Relaxed surfaces of Fe3CuPd4 (P4/mmm)

Miller indices refer to the conventional cell with roughly a = 3.9 Å, c = 7.3 Å. A slab's termination, or an adsorbate's site, needn't be the most stable one. Unless it was free, the lattice is the bulk crystal's, which may come from another functional.

A (112) slab (5 Cu, 15 Fe and 20 Pd atoms, net moment 55.8 μB), relaxed in r2SCAN:
40
Lattice="5.4806 0 0 0 9.0917 0 0 0 23.0601" pbc="T T F"
Pd 1.364 3.537 7.123
Pd 4.117 3.537 7.123
Cu 0 1.247 7.154
Fe 2.74 1.254 7.242
Pd 1.362 8.114 7.194
Pd 4.119 8.114 7.194
Fe 0 5.776 7.258
Fe 2.74 5.754 7.297
Pd 1.365 1.87 9.339
Pd 4.115 1.87 9.339
Fe 0 4.182 9.286
Fe 2.74 4.167 9.252
Fe 0 8.716 9.301
Cu 2.74 8.711 9.343
Pd 1.369 6.469 9.389
Pd 4.112 6.469 9.389
Pd 1.37 0.197 11.528
Pd 4.11 0.197 11.528
Fe 0 2.484 11.53
Fe 2.74 2.484 11.53
Pd 1.37 4.772 11.532
Pd 4.11 4.772 11.532
Cu 0 7.03 11.53
Fe 2.74 7.03 11.53
Pd 1.365 3.098 13.722
Pd 4.115 3.098 13.722
Cu 2.74 5.349 13.717
Pd 1.369 7.591 13.671
Pd 4.112 7.591 13.671
Fe 0 0.787 13.774
Fe 2.74 0.802 13.808
Fe 0 5.344 13.759
Fe 2.74 3.714 15.818
Fe 0 8.285 15.802
Fe 2.74 8.306 15.764
Pd 1.364 1.432 15.937
Pd 4.117 1.432 15.937
Cu 0 3.722 15.906
Pd 1.362 5.946 15.866
Pd 4.119 5.946 15.866

A (100) slab (3 Cu, 9 Fe and 12 Pd atoms, net moment 33.7 μB), relaxed in r2SCAN with the first 8 atoms held:
24
Lattice="3.8754 0 0 0 7.2541 0 0 0 23.9684" pbc="T T F"
Fe 0 0 11.015
Pd 1.938 1.842 11.015
Fe 0 3.627 11.015
Pd 1.938 5.412 11.015
Fe 1.938 0 12.953
Pd 0 1.842 12.953
Cu 1.938 3.627 12.953
Pd 0 5.412 12.953
Pd 1.938 1.837 7.147
Fe 0 3.627 7.128
Pd 1.938 5.417 7.147
Fe 0 0 7.288
Cu 1.938 3.627 9.046
Fe 1.938 0 9.093
Pd 0 1.871 9.067
Pd 0 5.383 9.067
Fe 0 0 14.897
Pd 1.938 1.871 14.884
Pd 1.938 5.383 14.884
Fe 0 3.627 14.997
Fe 1.938 0 16.605
Pd 0 1.778 16.839
Cu 1.938 3.627 16.812
Pd 0 5.477 16.839

A (001) slab (2 Cu, 6 Fe and 8 Pd atoms, net moment 22.5 μB), relaxed in r2SCAN with the first 8 atoms held:
16
Lattice="3.8754 0 0 0 3.8754 0 0 0 27.0032" pbc="T T F"
Fe 0 0 10.767
Fe 1.938 1.938 10.767
Pd 1.938 0 12.609
Pd 0 1.938 12.609
Fe 0 0 14.394
Cu 1.938 1.938 14.394
Pd 1.938 0 16.179
Pd 0 1.938 16.179
Fe 0 0 7.179
Cu 1.938 1.938 7.158
Pd 1.938 0 8.901
Pd 0 1.938 8.901
Fe 0 0 18.047
Fe 1.938 1.938 18.028
Pd 1.938 0 19.778
Pd 0 1.938 19.778

A (111) slab (10 Cu, 30 Fe and 40 Pd atoms, net moment 111.3 μB), relaxed in r2SCAN:
80
Lattice="5.4806 0 0 0 15.5089 0 0 0 27.0974" pbc="T T F"
Fe 0 15.43 7.404
Fe 2.74 15.432 7.396
Pd 1.371 13.279 7.776
Pd 4.11 13.279 7.776
Pd 1.37 5.696 7.921
Pd 4.11 5.696 7.921
Cu 2.74 3.494 8.407
Cu 0 11.084 8.408
Fe 0 3.509 8.47
Fe 2.74 11.106 8.508
Pd 1.367 1.376 9
Pd 4.114 1.376 9
Pd 1.368 8.934 9.008
Pd 4.113 8.934 9.008
Fe 2.74 14.536 9.651
Fe 0 14.567 9.688
Fe 0 6.77 9.812
Fe 2.74 6.765 9.87
Pd 1.364 12.334 10.335
Pd 4.116 12.334 10.335
Pd 1.373 4.566 10.385
Pd 4.108 4.566 10.385
Fe 0 10.141 10.855
Cu 2.74 10.145 10.912
Cu 0 2.408 11.005
Fe 2.74 2.408 10.998
Pd 1.374 0.254 11.607
Pd 4.107 0.254 11.607
Pd 1.367 8.046 11.664
Pd 4.113 8.046 11.664
Fe 0 5.828 12.318
Fe 2.74 5.835 12.342
Fe 0 13.549 12.293
Fe 2.74 13.547 12.272
Pd 1.371 3.606 12.916
Pd 4.109 3.606 12.916
Pd 1.367 11.317 12.853
Pd 4.114 11.317 12.853
Fe 0 1.456 13.549
Cu 2.74 1.456 13.549
Cu 0 9.211 13.549
Fe 2.74 9.211 13.549
Pd 1.367 7.105 14.245
Pd 4.114 7.105 14.245
Pd 1.371 14.815 14.181
Pd 4.109 14.815 14.181
Fe 0 4.872 14.804
Fe 2.74 4.874 14.826
Fe 0 12.594 14.779
Fe 2.74 12.587 14.756
Pd 1.367 10.376 15.434
Pd 4.113 10.376 15.434
Pd 1.374 2.659 15.49
Pd 4.107 2.659 15.49
Cu 0 0.505 16.092
Fe 2.74 0.505 16.1
Fe 0 8.281 16.242
Cu 2.74 8.277 16.185
Pd 1.373 13.855 16.712
Pd 4.108 13.855 16.712
Pd 1.364 6.088 16.762
Pd 4.116 6.088 16.762
Fe 2.74 11.657 17.227
Fe 0 11.651 17.285
Fe 0 3.855 17.41
Fe 2.74 3.886 17.447
Pd 1.367 1.536 18.097
Pd 4.114 1.536 18.097
Pd 1.368 9.488 18.09
Pd 4.113 9.488 18.09
Fe 2.74 7.315 18.59
Fe 0 14.913 18.627
Cu 0 7.337 18.689
Cu 2.74 14.927 18.69
Pd 1.37 12.726 19.176
Pd 4.11 12.726 19.176
Pd 1.371 5.142 19.321
Pd 4.11 5.142 19.321
Fe 0 2.992 19.694
Fe 2.74 2.99 19.701
